Relaxed structures: Fd-3m LuIr2(110) on Fm-3m Au(110)

1 cell of LuIr2(110) on 3 of Au(110), with [1-10] along [1-1-2]; the film is strained by −4.2% and −4.2% in the plane and +4.2% along its normal. The learned potential PET-MAD placed the film on the substrate, for up to three pairs of terminations. DFT then relaxed up to 6 Å on each side of the interface, with the rest of the substrate held and the rest of the film rigid, and the same atoms of each slab alone.

The interface (24 Au, 20 Ir and 10 Lu atoms), relaxed in r2SCAN+rVV10:
54
Lattice="2.9074 4.1116 0 -5.8147 4.1116 0 0 0 38.4" pbc="T T F"
Au -1.448 2.052 7.171
Au -4.355 6.164 7.171
Au -1.448 6.164 7.171
Au -5.81 4.108 8.43
Au -2.903 4.108 8.43
Au 0.004 4.108 8.43
Au -1.45 2.054 10.014
Au -4.357 6.166 10.014
Au -1.45 6.166 10.014
Au -5.813 4.112 11.428
Au -2.906 4.112 11.428
Au 0.001 4.112 11.428
Au -1.472 2.1 12.94
Au 1.45 2.056 12.875
Au -1.437 6.124 12.937
Au 2.903 4.108 14.181
Au -2.948 4.094 14.375
Au 0.033 4.131 14.379
Au 1.439 2.049 15.78
Au -1.477 2.274 15.971
Au -1.453 5.953 15.965
Au 2.888 4.106 16.825
Au -3.111 3.946 17.521
Au 0.169 4.284 17.525
Ir 1.434 2.058 18.77
Lu -1.598 5.805 19.147
Lu -1.35 2.427 19.15
Ir 2.886 4.116 19.403
Ir 0.698 3.94 20.516
Ir -3.647 4.288 20.516
Ir -0.021 6.17 21.604
Lu -0.05 1.558 21.938
Ir -1.475 4.115 21.929
Lu -2.901 6.671 21.936
Ir -3.669 4.06 23.214
Ir 0.718 4.169 23.215
Ir 1.432 2.058 24.597
Lu -1.463 2.564 24.595
Ir 2.886 4.113 24.593
Lu -1.49 5.666 24.596
Ir -3.656 4.115 25.965
Ir 0.703 4.114 25.962
Lu -0.04 1.553 27.321
Lu -2.917 6.673 27.32
Ir -1.474 4.114 27.363
Ir -0.023 6.171 27.381
Ir 0.791 4.048 28.622
Ir -3.741 4.179 28.622
Lu -1.413 2.521 30.106
Lu -1.547 5.697 30.105
Ir 1.424 2.058 30.201
Ir 2.889 4.105 30.158
Ir -3.427 3.948 31.225
Ir 0.473 4.276 31.224

The strained slab of Fd-3m LuIr2(110) alone (20 Ir and 10 Lu atoms), relaxed in r2SCAN+rVV10:
30
Lattice="2.9074 4.1116 0 -5.8147 4.1116 0 0 0 25.6" pbc="T T F"
Ir 1.433 2.057 6.766
Ir 2.886 4.113 6.767
Lu -1.372 2.498 6.906
Lu -1.578 5.727 6.906
Ir -3.688 4.137 8.063
Ir 0.737 4.089 8.062
Ir -1.475 4.106 9.42
Ir -0.028 6.166 9.415
Lu -0.029 1.544 9.534
Lu -2.926 6.676 9.533
Ir -3.673 4.123 10.786
Ir 0.721 4.101 10.787
Ir 1.431 2.056 12.194
Lu -1.463 2.562 12.192
Ir 2.885 4.111 12.191
Lu -1.491 5.665 12.193
Ir -3.657 4.113 13.562
Ir 0.703 4.112 13.56
Lu -0.04 1.552 14.919
Lu -2.917 6.672 14.917
Ir -1.475 4.112 14.96
Ir -0.024 6.169 14.978
Ir 0.79 4.046 16.219
Ir -3.742 4.177 16.219
Lu -1.413 2.519 17.703
Lu -1.547 5.695 17.702
Ir 1.424 2.056 17.799
Ir 2.889 4.103 17.755
Ir -3.428 3.946 18.822
Ir 0.473 4.274 18.821

The interface (24 Au, 20 Ir and 10 Lu atoms), relaxed in r2SCAN+rVV10:
54
Lattice="2.9074 4.1116 0 -5.8147 4.1116 0 0 0 38.4" pbc="T T F"
Au -1.448 2.052 7.427
Au -4.355 6.164 7.427
Au -1.448 6.164 7.427
Au -5.81 4.108 8.686
Au -2.903 4.108 8.686
Au 0.004 4.108 8.686
Au -1.45 2.054 10.27
Au -4.357 6.166 10.27
Au -1.45 6.166 10.27
Au -5.813 4.112 11.684
Au -2.906 4.112 11.684
Au 0.001 4.112 11.684
Au -1.453 2.036 13.129
Au 1.45 2.078 13.133
Au -1.458 6.177 13.191
Au -2.922 4.121 14.505
Au -5.782 4.127 14.632
Au -0.039 4.102 14.595
Au -1.558 2.021 15.971
Au 1.509 2.135 16.009
Au -1.505 6.112 16.274
Au -3.003 4.066 17.3
Au -0.037 0.332 17.549
Au -0.035 3.886 17.531
Ir -2.197 2.13 18.837
Ir -3.237 6.142 18.847
Ir 0.177 2.1 19.766
Lu -4.237 3.669 20.074
Ir 1.634 4.137 20.114
Lu -1.249 4.631 20.096
Ir -1.88 2.08 21.528
Ir -3.593 6.195 21.536
Ir -1.28 6.192 22.664
Lu 0.174 0.524 22.813
Lu 0.168 3.638 22.82
Ir -2.732 4.135 22.853
Ir -2.06 2.083 24.233
Ir -3.412 6.189 24.231
Ir 0.172 2.079 25.566
Lu -4.204 3.632 25.568
Ir 1.625 4.135 25.569
Lu -1.269 4.641 25.567
Ir -2.022 2.09 26.92
Ir -3.446 6.181 26.921
Lu 0.179 0.531 28.215
Lu 0.16 3.629 28.215
Ir -2.737 4.136 28.306
Ir -1.28 6.191 28.303
Ir -1.992 2.072 29.692
Ir -3.474 6.2 29.692
Lu -4.297 3.7 30.864
Lu -1.171 4.576 30.866
Ir 0.174 2.08 30.973
Ir 1.628 4.135 30.974

The strained slab of Fd-3m LuIr2(110) alone (20 Ir and 10 Lu atoms), relaxed in r2SCAN+rVV10:
30
Lattice="2.9074 4.1116 0 -5.8147 4.1116 0 0 0 25.6" pbc="T T F"
Ir -2.256 2.26 6.791
Ir -3.235 6.03 6.791
Ir 0.162 2.09 7.787
Ir 1.616 4.145 7.784
Lu -4.273 3.683 7.895
Lu -1.218 4.607 7.895
Ir -1.928 2.026 9.386
Ir -3.564 6.266 9.386
Ir -2.747 4.145 10.59
Ir -1.292 6.2 10.593
Lu 0.169 0.542 10.659
Lu 0.152 3.637 10.66
Ir -2.054 2.116 12.082
Ir -3.438 6.177 12.081
Ir 0.162 2.089 13.412
Lu -4.215 3.643 13.415
Ir 1.615 4.146 13.416
Lu -1.28 4.652 13.414
Ir -2.033 2.101 14.767
Ir -3.457 6.191 14.767
Lu 0.168 0.541 16.061
Lu 0.15 3.639 16.061
Ir -2.748 4.147 16.152
Ir -1.29 6.201 16.15
Ir -2.003 2.083 17.539
Ir -3.485 6.21 17.538
Lu -4.307 3.71 18.71
Lu -1.181 4.587 18.712
Ir 0.163 2.091 18.82
Ir 1.618 4.146 18.821

The interface (24 Au, 20 Ir and 10 Lu atoms), relaxed in r2SCAN+rVV10:
54
Lattice="2.9074 4.1116 0 -5.8147 4.1116 0 0 0 38.4" pbc="T T F"
Au -1.448 2.052 6.955
Au -4.355 6.164 6.955
Au -1.448 6.164 6.955
Au -5.81 4.108 8.214
Au -2.903 4.108 8.214
Au 0.004 4.108 8.214
Au -1.45 2.054 9.798
Au -4.357 6.166 9.798
Au -1.45 6.166 9.798
Au -5.813 4.112 11.212
Au -2.906 4.112 11.212
Au 0.001 4.112 11.212
Au 1.444 2.054 12.643
Au -1.44 6.178 12.639
Au -1.457 2.054 12.731
Au -2.839 4.127 14.117
Au -0.002 4.081 14.145
Au 2.861 4.127 14.123
Au -1.329 6.237 15.423
Au 1.388 2.019 15.48
Au -1.52 1.896 15.98
Au -2.807 4.524 16.989
Au -2.788 8.048 17.003
Au 0.097 3.743 17.168
Ir -0.506 6.205 18.136
Ir -2.963 6.362 19.153
Ir -4.383 4.337 19.435
Lu 1.534 4.791 19.444
Lu -1.556 3.857 19.498
Ir 0.849 2.239 20.826
Ir -0.905 6.399 20.811
Ir -1.498 2.286 21.959
Ir -0.032 4.334 22.128
Lu -2.929 4.832 22.196
Lu -2.955 7.943 22.174
Ir 0.623 2.288 23.529
Ir -0.743 6.409 23.488
Lu -1.515 3.835 24.878
Ir -4.408 4.337 24.879
Lu 1.42 4.843 24.877
Ir -2.953 6.393 24.876
Ir 0.668 2.296 26.231
Ir -0.747 6.372 26.196
Ir -1.487 2.276 27.615
Ir -0.041 4.329 27.645
Lu -2.944 4.845 27.581
Lu -2.988 7.959 27.58
Ir -0.833 6.447 28.829
Ir 0.682 2.271 29.039
Ir -2.918 6.345 30.248
Ir -4.366 4.316 30.277
Lu -1.544 3.847 30.363
Lu 1.546 4.745 30.368
Ir -0.511 6.204 31.445

The strained slab of Fd-3m LuIr2(110) alone (20 Ir and 10 Lu atoms), relaxed in r2SCAN+rVV10:
30
Lattice="2.9074 4.1116 0 -5.8147 4.1116 0 0 0 26.88" pbc="T T F"
Ir -0.499 6.175 6.836
Lu -1.594 3.862 7.952
Ir -4.407 4.311 7.997
Lu 1.492 4.768 8.023
Ir -2.956 6.362 7.994
Ir 0.692 2.247 9.309
Ir -0.851 6.428 9.438
Ir -1.523 2.278 10.675
Ir -0.073 4.328 10.674
Lu -2.953 4.83 10.727
Lu -2.99 7.938 10.726
Ir 0.678 2.263 12.042
Ir -0.809 6.397 12.066
Ir -2.97 6.382 13.45
Lu -1.532 3.824 13.452
Ir -4.425 4.327 13.453
Lu 1.403 4.833 13.451
Ir 0.651 2.286 14.805
Ir -0.764 6.362 14.77
Ir -1.505 2.265 16.189
Ir -0.058 4.319 16.22
Lu -2.961 4.834 16.155
Lu -3.005 7.948 16.154
Ir -0.85 6.436 17.403
Ir 0.665 2.261 17.613
Ir -2.935 6.334 18.822
Lu -1.561 3.836 18.938
Ir -4.383 4.306 18.851
Lu 1.529 4.734 18.942
Ir -0.528 6.193 20.019
